Relaxed structures from a DFT study of one CO molecule in phosphosilicate glass with one P to eight Si (modelled as Si32P4O74)

They can include metastable forms, forms that only their symmetry keeps from distorting, and reference structures, such as a clean host or a free molecule. Many lattices were held, and may come from another functional. Learned potentials proposed many of the starting structures, and made any amorphous part.

A cell of the film with one added CO (1 C, 75 O, 4 P and 32 Si atoms), relaxed in r2SCAN+rVV10:
112
Lattice="11.4814 -0.0971 -0.2241 -0.0976 11.6864 0.1578 -0.2229 0.1594 11.5289" pbc="T T T"
Si 5.176 1.003 -0.084
O 9 8.328 -0.047
Si 3.481 8.175 0.173
Si 11.217 2.199 0.33
O 7.765 3.548 0.255
Si 9.162 4.358 0.408
O 10.203 0.923 0.48
O 8.288 10.847 0.81
O 2.129 0.14 0.993
P 5.859 7.085 1.041
O 4.29 7.109 1.133
O 6.468 8.41 1.117
O 3.056 9.421 1.073
O 1.502 4.841 1.162
O 0.324 8.255 1.306
O 5.456 1.01 1.512
O 10.563 10.412 1.548
P 9.473 11.523 1.602
O 9.46 4.753 1.929
O 0.372 2.692 2.017
Si 2.555 10.589 2.052
P 1.421 3.859 2.228
O 6.353 6.158 2.18
Si -0.02 9.338 2.442
O 2.739 3.043 2.491
O 9.191 0.353 2.748
O 5.221 3.932 2.808
Si 5.045 0.419 2.966
O 1.341 10.037 2.96
O 3.749 11.037 3.011
Si 6.17 5.093 3.406
O 10.674 8.54 3.4
Si 4.003 3.136 3.519
Si 9.19 4.814 3.515
O 1.011 4.453 3.62
O 7.625 4.549 3.798
O 4.503 1.653 3.879
O 6.157 11.346 3.851
O 9.587 6.266 4.082
O 10.096 3.684 4.226
Si 10.563 7.447 4.572
O 5.468 5.708 4.737
Si 0.184 3.707 4.822
O 3.537 3.979 4.812
O 0.734 2.189 4.922
O 3.048 6.655 5.075
O 7.975 9.842 5.111
O 0.503 6.942 5.228
Si 6.969 11.104 5.204
Si 4.022 5.415 5.431
O 7.736 0.803 5.505
O 9.961 8.217 5.843
O 1.873 9.005 5.839
O 10.294 0.879 5.923
Si 1.884 7.388 5.942
Si 0.396 1.26 6.22
O 1.116 11.571 6.238
O 0.426 4.417 6.255
Si 8.599 8.931 6.302
Si 8.862 1.342 6.508
O 5.979 10.72 6.458
O 3.571 10.872 6.602
O 8.714 2.932 6.712
O 7.568 7.754 6.732
Si 2.025 10.338 6.717
O 3.965 5.176 7.033
O 4.638 8.607 7.061
P 4.786 10.054 7.172
O 5.448 2.14 7.364
C 4.317 2.098 7.473
O 0.733 2.173 7.543
O 2.026 6.882 7.489
O 8.972 9.871 7.548
O 8.371 5.344 7.61
Si 0.499 3.78 7.765
O 8.757 0.678 7.994
Si 8.937 3.883 8.005
Si 7.668 6.752 7.992
Si 2.862 5.647 8.156
O 10.551 3.937 8.295
O 1.716 9.965 8.259
O 1.764 4.484 8.503
O 11.045 11.253 8.511
O 6.213 6.512 8.63
O 4.912 10.593 8.637
Si 9.443 11.014 8.568
O 8.603 7.509 9.07
O 8.078 3.285 9.256
Si 0.888 10.725 9.417
O 3.763 5.988 9.474
Si 5.347 5.827 9.793
O 1.943 0.188 9.857
O 5.706 4.262 9.902
O 9.141 10.62 10.079
Si 5.161 10.106 10.173
O 10.859 7.228 10.345
O 6.725 9.792 10.3
Si 6.888 3.261 10.361
Si 9.255 7.273 10.512
O 4.221 8.829 10.495
O 6.163 1.838 10.612
O 0.477 9.72 10.598
Si 2.045 1.148 11.147
O 3.506 1.864 11.134
O 0.759 2.143 11.102
O 8.77 5.849 11.059
O 1.951 7.616 11.111
Si 8.112 9.918 11.1
O 4.734 11.31 11.139
O 5.854 6.469 11.227
O 10.135 3.605 11.34
Si 0.478 8.25 11.275

A cell of the film (74 O, 4 P and 32 Si atoms), relaxed in r2SCAN+rVV10:
110
Lattice="11.4814 -0.0971 -0.2241 -0.0976 11.6864 0.1578 -0.2229 0.1594 11.5289" pbc="T T T"
O 10.404 3.469 -0.128
Si 5.225 1.027 -0.03
O 9.054 8.354 0.018
Si 3.53 8.197 0.225
O 7.814 3.573 0.32
Si 11.264 2.223 0.391
O 10.253 0.947 0.546
Si 9.21 4.385 0.469
O 8.343 10.868 0.88
O 2.179 0.165 1.059
P 5.906 7.109 1.099
O 3.101 9.445 1.12
O 1.528 4.881 1.219
O 4.336 7.131 1.188
O 6.515 8.433 1.177
O 0.379 8.27 1.364
O 5.507 1.035 1.566
O 10.623 10.432 1.601
P 9.531 11.542 1.667
O 9.51 4.788 1.988
O 0.419 2.723 2.077
Si 2.608 10.608 2.108
O 6.398 6.181 2.239
P 1.463 3.896 2.283
O 2.787 3.089 2.533
Si 0.036 9.355 2.498
O 9.259 0.364 2.819
O 5.272 3.952 2.866
Si 5.093 0.444 3.018
O 1.397 10.053 3.018
O 3.809 11.049 3.062
Si 6.217 5.117 3.465
O 10.726 8.56 3.455
Si 4.045 3.163 3.569
Si 9.238 4.843 3.575
O 1.057 4.483 3.679
O 4.532 1.675 3.923
O 7.674 4.576 3.855
O 6.21 11.386 3.908
O 9.634 6.293 4.15
O 10.142 3.709 4.283
Si 10.612 7.475 4.635
O 5.514 5.73 4.795
Si 0.23 3.731 4.877
O 3.577 4.005 4.862
O 0.781 2.212 4.975
O 3.095 6.677 5.134
O 8.019 9.875 5.175
O 0.55 6.968 5.295
Si 7.014 11.138 5.265
Si 4.067 5.434 5.488
O 7.781 0.836 5.573
O 10.011 8.255 5.9
O 1.925 9.029 5.9
O 10.342 0.917 5.987
Si 1.935 7.412 6.003
Si 0.447 1.285 6.274
O 0.471 4.437 6.313
O 1.157 11.591 6.295
Si 8.647 8.963 6.362
O 6.019 10.756 6.513
Si 8.91 1.373 6.572
O 3.611 10.908 6.674
O 8.753 2.962 6.777
O 7.622 7.78 6.792
Si 2.07 10.361 6.779
O 4.013 5.194 7.089
O 4.683 8.641 7.113
P 4.83 10.089 7.232
O 2.078 6.904 7.55
O 0.805 2.195 7.595
O 9.017 9.902 7.61
O 8.434 5.375 7.682
Si 0.553 3.801 7.821
O 8.806 0.708 8.057
Si 8.991 3.909 8.072
Si 7.721 6.782 8.054
Si 2.916 5.668 8.213
O 1.754 9.987 8.32
O 10.606 3.947 8.355
O 1.816 4.505 8.56
Si 9.489 11.042 8.632
O 11.091 11.283 8.575
O 6.264 6.536 8.688
O 4.968 10.617 8.698
O 8.648 7.544 9.134
O 8.13 3.31 9.32
O 3.815 6.011 9.531
Si 0.931 10.748 9.48
O 1.989 0.208 9.922
Si 5.398 5.851 9.851
O 5.76 4.287 9.961
O 9.188 10.649 10.144
Si 5.212 10.13 10.232
Si 6.938 3.287 10.425
O 10.907 7.248 10.404
O 6.777 9.817 10.367
Si 9.303 7.299 10.574
O 4.274 8.851 10.55
O 6.214 1.862 10.671
O 0.518 9.741 10.658
O 8.816 5.873 11.115
Si 2.093 1.17 11.211
O 3.553 1.887 11.193
O 0.806 2.166 11.165
O 2.001 7.639 11.159
Si 8.163 9.943 11.166
O 4.781 11.332 11.198
O 5.903 6.493 11.285
Si 0.527 8.27 11.332

A cell of the film with one added CO (1 C, 75 O, 4 P and 32 Si atoms), relaxed in r2SCAN+rVV10:
112
Lattice="11.5251 -0.2075 0.1174 -0.204 11.3472 0.2688 0.1155 0.2684 11.8634" pbc="T T T"
O 8.96 0.072 0.331
Si 1.592 0.392 0.283
O 1.061 5.922 0.3
Si 7.193 7.142 0.399
P 7.597 0.765 0.728
O 9.692 3.161 0.816
O 7.864 5.922 1.213
O 1.608 10.296 1.25
O 2.039 1.593 1.274
Si 3.114 2.811 1.264
O 7.306 8.476 1.334
O 6.461 10.964 1.463
Si 1.892 5.709 1.659
O 3.095 6.801 1.708
O 2.447 4.204 1.752
O 4.79 8.942 1.935
O 7.973 1.534 2.06
Si 6.309 9.476 2.127
Si 9.106 2.715 2.236
O 4.276 2.49 2.358
O 0.053 8.481 2.545
Si 1.226 9.594 2.646
Si 8.364 5.619 2.711
Si 3.728 7.947 2.657
O 8.459 4.008 2.934
O 0.845 5.947 2.851
O 9.785 6.332 2.894
O 10.285 2.109 3.15
Si 11.243 6.829 3.332
O 2.537 8.867 3.251
O 0.791 10.79 3.641
O 6.642 9.684 3.693
O 7.282 6.105 3.825
Si 4.646 2.825 3.894
O 4.453 7.206 3.886
O 5.411 4.239 4.003
O 5.642 1.72 4.503
O 0.872 2.889 4.482
Si 10.879 2.079 4.647
O 3.287 2.766 4.812
Si 6.459 5.139 4.852
O 11.272 6.918 4.93
O 11.002 0.541 5.161
Si 0.439 10.961 5.193
Si 6.617 9.657 5.312
P 2.001 3.36 5.475
Si 4.692 7.303 5.474
O 9.975 3.012 5.602
O 7.548 4.299 5.687
O 2.04 4.79 5.707
O 1.929 0.106 5.788
O 5.527 8.611 5.845
O 8.101 9.209 5.771
O 0.032 9.539 5.819
Si 6.269 1.258 5.924
O 5.567 6.012 5.891
O 6.183 11.013 6.06
O 7.778 1.782 6.176
O 3.243 7.495 6.176
Si 8.542 3.197 6.329
Si 11.334 7.766 6.266
O 1.757 2.487 6.777
O 9.901 7.686 7
O 5.325 1.848 7.112
O 0.984 7.362 7.082
Si 1.773 0.897 7.193
Si 8.819 8.882 7.174
P 2.475 7.246 7.502
O 9.509 10.256 7.694
O 0.4 0.424 7.926
O 8.829 3.643 7.855
O 2.962 0.562 8.197
O 2.887 6.069 8.241
O 7.762 8.4 8.273
O 2.708 8.58 8.332
Si 5.218 2.444 8.627
O 7.564 5.808 8.689
Si 10.624 10.493 8.82
O 3.885 3.337 8.915
O 6.49 3.359 8.926
Si 7.827 4.244 8.988
O 11.222 8.978 9.104
O 7.162 11.282 9.1
Si 7.277 7.273 9.295
O 5.676 7.465 9.452
Si 3.645 0.357 9.654
O 5.015 1.195 9.651
O 0.592 7.045 9.819
Si 2.911 8.867 9.93
C 6.972 10.664 10.035
O 3.85 10.15 10.094
O 1.996 4.638 10.248
O 9.995 10.97 10.208
Si 3.531 4.14 10.276
P 0.12 8.465 10.323
O 10.144 2.14 10.468
O 8.48 4.177 10.454
O 4.612 5.299 10.519
O 1.468 9.225 10.612
O 10.994 4.645 10.712
Si 0.84 5.655 10.691
Si 4.861 6.855 10.711
O 2.569 0.748 10.784
O 7.94 7.496 10.769
O 3.455 7.63 10.775
Si 10.285 0.681 11.136
Si 9.837 3.606 11.076
O 10.693 8.279 11.534
O 7.158 1.886 11.553
O 3.741 3.211 11.605
O 0.137 0.801 11.828
O 5.728 7.086 12.057

A cell of the film with one added CO (1 C, 75 O, 4 P and 32 Si atoms), relaxed in r2SCAN+rVV10:
112
Lattice="11.5251 -0.2075 0.1174 -0.204 11.3472 0.2688 0.1155 0.2684 11.8634" pbc="T T T"
O 9.001 0.105 0.349
Si 1.627 0.361 0.261
O 1.079 5.97 0.336
Si 7.202 7.103 0.422
P 7.614 0.756 0.737
O 9.627 3.173 0.836
Si 3.114 2.793 1.232
O 7.887 5.891 1.232
O 1.606 10.263 1.236
O 2.059 1.559 1.268
O 7.304 8.434 1.363
O 6.501 10.924 1.446
O 2.433 4.174 1.741
Si 1.908 5.694 1.684
O 3.13 6.76 1.739
O 4.795 8.927 1.928
O 7.962 1.508 2.089
Si 6.314 9.455 2.141
O 4.327 2.484 2.273
Si 9.083 2.701 2.26
O 0.056 8.457 2.582
Si 1.228 9.575 2.642
Si 8.371 5.594 2.739
Si 3.742 7.934 2.666
O 0.872 5.929 2.888
O 9.801 6.289 2.92
O 8.436 3.984 2.977
O 10.293 2.113 3.147
O 2.543 8.851 3.246
Si 11.254 6.801 3.366
O 0.811 10.79 3.623
O 6.614 9.675 3.712
Si 4.664 2.803 3.818
O 7.281 6.088 3.843
O 4.479 7.219 3.902
O 5.38 4.237 3.967
O 5.671 1.718 4.447
O 0.848 2.943 4.509
Si 10.877 2.084 4.647
O 3.27 2.67 4.674
Si 6.432 5.111 4.84
O 11.266 6.876 4.966
O 11.03 0.552 5.152
Si 0.434 10.945 5.172
Si 6.589 9.657 5.333
P 2.066 3.311 5.434
Si 4.701 7.281 5.491
O 9.93 2.975 5.601
O 7.493 4.233 5.669
O 2.206 4.732 5.694
O -0.061 9.536 5.747
O 8.084 9.266 5.801
Si 6.227 1.254 5.896
O 5.549 5.969 5.896
O 5.556 8.567 5.888
O 6.084 11.003 6.063
O 1.724 11.361 6.069
O 7.751 1.718 6.182
O 3.252 7.485 6.183
Si 8.493 3.147 6.32
Si 11.297 7.775 6.271
O 1.866 2.416 6.721
O 9.874 7.717 7.026
O 5.285 1.913 7.053
O 1.002 7.506 7.093
Si 1.808 0.844 7.186
Si 8.806 8.927 7.2
C 11.26 4.792 7.491
P 2.477 7.286 7.511
O 9.507 10.303 7.696
O 8.757 3.599 7.846
O 0.412 0.455 7.927
O 0.136 4.166 8.034
O 2.986 0.488 8.198
O 2.801 6.077 8.244
O 7.76 8.46 8.32
O 2.794 8.593 8.347
Si 5.182 2.477 8.586
O 7.61 5.841 8.679
Si 10.618 10.541 8.823
O 3.818 3.316 8.901
O 6.416 3.441 8.904
Si 7.793 4.262 8.976
O 11.226 9.033 9.124
Si 7.295 7.295 9.31
O 5.689 7.447 9.471
Si 3.712 0.334 9.645
O 5.073 1.188 9.574
O 0.577 7.085 9.847
Si 2.967 8.873 9.948
O 3.932 10.135 10.124
O 9.948 11.038 10.182
Si 3.478 4.143 10.254
O 1.95 4.663 10.278
P 0.145 8.524 10.338
O 8.456 4.17 10.435
O 10.191 2.195 10.496
O 4.579 5.287 10.484
O 1.514 9.257 10.591
Si 0.816 5.702 10.738
Si 4.868 6.827 10.721
O 2.649 0.724 10.791
O 10.94 4.739 10.82
O 7.949 7.498 10.794
O 3.475 7.627 10.803
Si 10.304 0.718 11.129
Si 9.812 3.643 11.103
O 7.164 1.878 11.571
O 3.708 3.202 11.568
O 10.74 8.374 11.567
O 0.181 0.783 11.767
O 5.743 7.02 12.068

A cell of the film with one added CO (1 C, 75 O, 4 P and 32 Si atoms), relaxed in r2SCAN+rVV10:
112
Lattice="11.5251 -0.2075 0.1174 -0.204 11.3472 0.2688 0.1155 0.2684 11.8634" pbc="T T T"
O 8.977 0.094 0.29
Si 1.635 0.351 0.251
O 1.042 5.942 0.34
Si 7.173 7.128 0.448
P 7.61 0.759 0.715
O 9.689 3.183 0.824
O 7.848 5.902 1.243
O 1.65 10.265 1.241
O 2.046 1.559 1.255
Si 3.111 2.785 1.251
O 7.283 8.45 1.403
O 6.501 10.938 1.466
O 2.434 4.173 1.734
Si 1.898 5.686 1.679
O 3.111 6.767 1.721
O 4.769 8.935 1.906
O 7.99 1.521 2.049
Si 9.111 2.707 2.238
Si 6.276 9.476 2.157
O 4.287 2.486 2.336
O 0.132 8.413 2.5
Si 1.269 9.56 2.634
Si 8.383 5.592 2.729
Si 3.744 7.923 2.657
O 0.888 5.906 2.906
O 9.837 6.247 2.855
O 8.438 3.98 2.951
O 10.304 2.121 3.144
O 9.394 10.43 3.133
Si 11.268 6.791 3.33
O 2.569 8.846 3.273
C 9.353 9.326 3.409
O 0.815 10.747 3.631
O 6.511 9.692 3.743
Si 4.656 2.842 3.866
O 7.328 6.098 3.861
O 4.494 7.204 3.886
O 5.4 4.269 3.981
O 5.676 1.757 4.475
O 0.869 2.917 4.49
Si 10.889 2.078 4.642
O 3.291 2.755 4.773
Si 6.461 5.135 4.854
O 11.246 6.929 4.924
O 11.042 0.541 5.143
Si 0.471 10.953 5.181
Si 6.494 9.675 5.367
P 2.023 3.358 5.465
Si 4.661 7.278 5.485
O 9.955 2.976 5.605
O 7.515 4.25 5.688
O 2.089 4.785 5.709
O 1.962 0.095 5.774
O 7.979 9.25 5.836
O 0.038 9.546 5.823
Si 6.234 1.291 5.921
O 5.576 6.011 5.899
O 5.424 8.615 5.912
O 3.186 7.411 6.146
O 6.054 11.038 6.098
O 7.762 1.744 6.216
Si 8.526 3.167 6.337
Si 11.297 7.779 6.26
O 1.789 2.477 6.762
O 9.849 7.726 6.967
O 5.29 1.945 7.07
O 0.933 7.356 7.088
Si 1.8 0.888 7.179
Si 8.775 8.922 7.194
P 2.429 7.211 7.488
O 9.501 10.297 7.657
O 0.416 0.428 7.899
O 8.819 3.644 7.853
O 2.983 0.551 8.188
O 2.82 6.041 8.249
O 2.715 8.553 8.293
O 7.779 8.46 8.357
Si 5.212 2.482 8.61
O 7.626 5.847 8.716
Si 10.614 10.52 8.788
O 3.859 3.328 8.934
O 6.464 3.429 8.907
Si 7.832 4.267 8.988
O 11.201 9.002 9.092
Si 7.297 7.299 9.34
O 5.689 7.448 9.476
Si 3.714 0.337 9.621
O 5.088 1.175 9.572
O 0.597 7.086 9.849
Si 2.934 8.867 9.885
O 3.911 10.125 10.03
O 9.955 11.022 10.15
Si 3.507 4.142 10.288
O 1.976 4.654 10.293
P 0.137 8.522 10.318
O 10.218 2.176 10.484
O 8.474 4.152 10.454
O 4.591 5.299 10.531
O 1.496 9.281 10.551
O 10.967 4.711 10.727
Si 0.83 5.693 10.722
Si 4.853 6.851 10.726
O 2.665 0.713 10.786
O 7.933 7.521 10.827
O 3.449 7.636 10.762
Si 10.31 0.693 11.104
Si 9.847 3.629 11.085
O 10.734 8.376 11.548
O 7.134 1.873 11.557
O 3.739 3.192 11.596
O 0.183 0.735 11.756
O 5.71 7.074 12.081

A cell of the film with one added CO (1 C, 75 O, 4 P and 32 Si atoms), relaxed in r2SCAN+rVV10:
112
Lattice="11.5251 -0.2075 0.1174 -0.204 11.3472 0.2688 0.1155 0.2684 11.8634" pbc="T T T"
Si 1.627 0.384 0.204
O 9.01 0.077 0.284
O 1.073 5.943 0.256
Si 7.21 7.117 0.323
P 7.628 0.744 0.662
O 9.666 3.15 0.758
O 7.88 5.892 1.124
O 2.094 1.548 1.233
Si 3.122 2.804 1.228
O 1.521 10.272 1.161
O 7.336 8.446 1.26
O 6.491 10.922 1.349
Si 1.908 5.686 1.606
O 3.194 6.681 1.638
O 2.358 4.15 1.696
O 4.822 8.89 1.863
O 7.984 1.484 2.018
Si 6.338 9.447 2.046
Si 9.089 2.695 2.18
O 4.307 2.596 2.328
O -0.032 8.484 2.515
Si 8.373 5.585 2.625
Si 3.751 7.885 2.564
Si 1.18 9.555 2.557
O 0.911 6.002 2.821
O 9.829 6.221 2.786
O 8.398 3.974 2.865
O 10.293 2.136 3.092
O 2.488 8.755 3.07
Si 11.233 6.808 3.281
C 3.81 11.186 3.288
O 6.682 9.682 3.605
O 0.836 10.748 3.597
O 7.325 6.138 3.741
O 4.467 7.232 3.846
Si 4.686 2.922 3.865
O 5.388 4.362 4.002
O 5.758 1.868 4.441
O 0.912 2.839 4.429
O 3.884 10.947 4.397
Si 10.898 2.079 4.583
O 3.331 2.761 4.783
Si 6.503 5.219 4.811
O 11.195 6.883 4.882
O 10.988 0.528 5.069
Si 0.42 10.939 5.134
Si 6.649 9.697 5.226
P 2.024 3.335 5.431
Si 4.718 7.372 5.426
O 10.024 3.041 5.543
O 7.593 4.352 5.62
O 2.036 4.767 5.654
O 8.109 9.19 5.702
O -0.016 9.516 5.738
O 5.496 8.723 5.771
Si 6.338 1.327 5.852
O 5.665 6.134 5.859
O 6.298 11.093 5.936
O 1.681 11.421 6.034
O 3.261 7.5 6.124
O 7.833 1.847 6.175
Si 11.302 7.747 6.209
Si 8.597 3.264 6.277
O 1.786 2.464 6.735
O 5.354 1.86 7.033
O 0.985 7.36 6.994
O 9.886 7.682 6.98
Si 8.81 8.891 7.121
Si 1.776 0.875 7.164
P 2.47 7.235 7.433
O 9.505 10.267 7.633
O 8.884 3.73 7.796
O 0.396 0.434 7.905
O 2.977 0.53 8.154
O 2.868 6.047 8.163
O 7.73 8.447 8.214
O 2.701 8.559 8.277
Si 5.267 2.422 8.565
O 7.54 5.838 8.617
O 6.536 3.354 8.845
Si 10.612 10.495 8.77
O 3.921 3.285 8.894
Si 7.845 4.283 8.923
O 11.219 8.983 9.053
Si 7.259 7.305 9.223
O 5.658 7.485 9.394
O 5.107 1.126 9.538
Si 3.714 0.319 9.587
O 0.592 7.038 9.765
Si 2.92 8.842 9.872
O 3.886 10.104 10.031
O 9.959 10.974 10.145
Si 3.556 4.123 10.232
O 2.027 4.643 10.211
P 0.127 8.464 10.267
O 10.111 2.158 10.386
O 8.493 4.232 10.392
O 4.645 5.284 10.434
O 1.479 9.219 10.548
Si 0.86 5.655 10.649
Si 4.864 6.841 10.65
O 11.021 4.63 10.687
O 7.941 7.514 10.691
O 3.445 7.596 10.721
O 2.675 0.724 10.751
Si 9.831 3.618 11.021
Si 10.298 0.704 11.052
O 7.199 1.888 11.502
O 10.705 8.282 11.483
O 3.767 3.219 11.577
O 0.193 0.869 11.676
O 5.743 7.066 11.987

A cell of the film with one added CO (1 C, 75 O, 4 P and 32 Si atoms), relaxed in r2SCAN+rVV10:
112
Lattice="11.5251 -0.2075 0.1174 -0.204 11.3472 0.2688 0.1155 0.2684 11.8634" pbc="T T T"
O 5.576 6.828 0.233
Si 1.544 0.415 0.325
O 1.025 5.933 0.342
O 8.909 0.095 0.366
Si 7.159 7.155 0.431
P 7.551 0.789 0.777
O 9.647 3.167 0.855
O 7.835 5.942 1.249
O 1.994 1.612 1.319
Si 3.076 2.824 1.31
O 1.56 10.318 1.289
O 7.271 8.496 1.358
O 6.416 10.981 1.5
Si 1.855 5.722 1.702
O 2.415 4.219 1.796
O 3.056 6.815 1.752
O 4.759 8.95 1.981
O 7.939 1.541 2.115
Si 6.277 9.491 2.162
Si 9.067 2.729 2.28
O 4.237 2.496 2.403
O 0.017 8.491 2.582
Si 3.69 7.961 2.701
Si 1.185 9.609 2.684
Si 8.325 5.635 2.75
O 0.806 5.958 2.893
O 9.745 6.345 2.945
O 8.416 4.024 2.971
O 10.252 2.134 3.193
O 2.5 8.888 3.286
Si 11.205 6.843 3.375
O 6.621 9.697 3.726
O 0.746 10.799 3.684
Si 4.611 2.829 3.939
O 7.235 6.118 3.859
O 4.404 7.218 3.935
O 5.376 4.242 4.051
O 5.606 1.721 4.546
O 0.837 2.906 4.53
Si 10.844 2.098 4.691
O 3.252 2.768 4.856
Si 6.421 5.151 4.893
O 11.239 6.937 4.973
O 10.962 0.559 5.202
Si 0.396 10.975 5.236
Si 6.597 9.667 5.345
P 1.97 3.369 5.522
Si 4.659 7.318 5.519
O 9.941 3.03 5.647
O 7.519 4.32 5.726
O 1.887 0.115 5.831
O 2.019 4.798 5.757
O 8.081 9.215 5.801
O 5.529 6.023 5.932
O 5.505 8.622 5.876
O -0.019 9.557 5.867
Si 6.238 1.265 5.967
O 6.169 11.021 6.101
O 7.741 1.803 6.22
O 3.218 7.524 6.235
Si 11.297 7.781 6.312
Si 8.507 3.216 6.373
O 1.723 2.494 6.824
O 0.953 7.382 7.122
O 9.867 7.695 7.052
Si 1.732 0.903 7.237
O 5.286 1.85 7.152
Si 8.78 8.887 7.214
P 2.44 7.266 7.553
O 9.454 10.264 7.75
O 8.794 3.663 7.898
O 0.353 0.435 7.964
O 2.919 0.561 8.242
O 2.848 6.086 8.289
O 7.705 8.403 8.294
O 2.663 8.596 8.393
Si 5.184 2.444 8.668
O 7.504 5.815 8.722
Si 10.58 10.504 8.866
O 3.853 3.337 8.963
O 6.457 3.357 8.969
Si 7.785 4.257 9.029
O 11.186 8.992 9.149
Si 7.225 7.283 9.325
O 5.624 7.478 9.492
C 6.992 11.079 9.551
Si 3.599 0.364 9.702
O 4.98 1.19 9.688
O 0.547 7.05 9.859
Si 2.861 8.874 9.993
O 3.794 10.159 10.166
Si 3.496 4.146 10.321
O 1.962 4.646 10.291
O 9.953 10.983 10.253
P 0.07 8.468 10.367
O 6.847 10.357 10.418
O 10.091 2.156 10.498
O 8.441 4.204 10.494
O 4.577 5.306 10.563
Si 0.804 5.663 10.734
O 1.416 9.223 10.675
O 2.52 0.774 10.825
O 10.96 4.65 10.76
Si 4.819 6.863 10.755
O 7.896 7.503 10.796
O 3.41 7.633 10.828
Si 9.793 3.62 11.116
Si 10.237 0.702 11.175
O 7.108 1.925 11.616
O 10.631 8.275 11.568
O 3.707 3.218 11.651
O 11.613 0.62 11.989

A cell of the film with one added CO (1 C, 75 O, 4 P and 32 Si atoms), relaxed in r2SCAN+rVV10:
112
Lattice="11.5615 0.1275 0.0346 0.1273 11.7925 -0.2104 0.0342 -0.2102 11.7808" pbc="T T T"
O 5.013 10.475 0.204
O 9.403 8.387 0.297
O 9.937 3.758 0.369
O 7.178 1.128 0.49
O 1.686 10.803 0.879
O 3.688 3.719 1.314
O 11.085 6.678 1.318
C 7.697 0.637 1.374
O 1.56 5.247 1.557
O 5.732 8.219 1.611
Si 5.028 9.684 1.589
Si 9.79 7.646 1.673
Si 9.845 3.55 1.966
O 3.926 6.34 2.057
O 3.53 9.416 2.129
Si 3.073 4.974 2.157
O 8.647 6.666 2.213
Si 2.171 10.267 2.315
O 8.374 4.053 2.404
P 0.291 5.704 2.363
O 10.088 2.045 2.458
O 5.83 10.749 2.536
O 11.016 4.506 2.57
Si 5.287 7.004 2.619
O 6.327 5.769 2.692
O 10.133 8.654 2.848
O 10.553 11.244 2.769
O 0.994 9.389 2.947
Si 7.884 5.489 2.995
O 2.564 11.497 3.278
Si 11.026 9.834 3.432
Si 10.38 0.932 3.606
O 0.529 6.375 3.63
O 2.915 4.648 3.714
O 7.997 10.107 3.738
P 6.71 10.782 3.819
O 5.174 7.683 4.094
O 0.284 1.083 4.185
O 2.698 2.178 4.212
O 6.647 0.529 4.337
Si 1.862 0.829 4.469
O 8.171 5.413 4.582
O 9.244 1.026 4.764
Si 2.383 3.632 4.835
O 5.758 10.184 4.913
O 10.995 9.984 5.046
O 7.481 2.927 5.201
O 0.819 3.709 5.225
Si 7.743 1.34 5.25
Si 5.56 8.613 5.356
Si 8.336 4.237 5.694
O 9.883 3.814 5.818
O 1.822 9.088 5.777
O 2.071 0.448 6.027
O 6.897 8.078 6.074
O 3.204 3.929 6.192
O 2.853 6.578 6.166
Si 0.372 9.618 6.306
Si 11.329 3.449 6.434
O 4.356 8.688 6.411
Si 2.847 8.146 6.59
O 7.376 0.773 6.758
O 11.546 1.915 6.914
Si 3.542 5.319 6.928
O 5.153 5.448 6.924
O 7.706 4.802 7.064
O 0.456 10.975 7.207
Si 1.047 0.637 7.278
O 11.367 8.582 7.281
O 9.068 7.503 7.457
Si 7.537 7.974 7.552
O 0.082 4.222 7.693
Si 6.441 5.361 7.889
O 8.928 2.313 7.968
P 7.892 1.303 8.144
O 2.429 8.271 8.134
Si 10.391 7.857 8.306
O 7.478 9.386 8.3
O 3.004 5.303 8.436
O 6.743 6.859 8.421
O 1.897 1.063 8.596
O 8.235 0.001 8.912
O 6.632 1.853 8.924
O 11.011 6.528 8.94
O 6.148 4.428 9.169
Si 11.323 4.975 9.158
Si 7.551 10.55 9.392
O 10.102 8.818 9.559
Si 2.633 8.46 9.706
O 6.04 10.971 9.704
O 10.039 4.25 9.851
O 4.121 9.066 9.914
Si 6.525 3.104 9.992
Si 2.505 5.468 9.951
O 1.05 4.762 10.095
Si 2.261 0.873 10.164
O 3.612 11.63 10.151
O 1.51 9.446 10.301
O 9.942 1.716 10.446
O 2.473 7.016 10.405
Si 4.694 10.487 10.431
P 9.515 3.072 10.734
O 7.953 3.316 10.752
O 8.313 10.156 10.761
O 0.949 0.25 10.87
O 2.749 2.24 10.888
O 3.573 4.737 10.892
Si 9.71 9.367 11.016
O 5.349 2.804 11.054
Si 0.88 10.57 11.287
Si 3.848 3.269 11.487
O 10.887 10.331 11.56
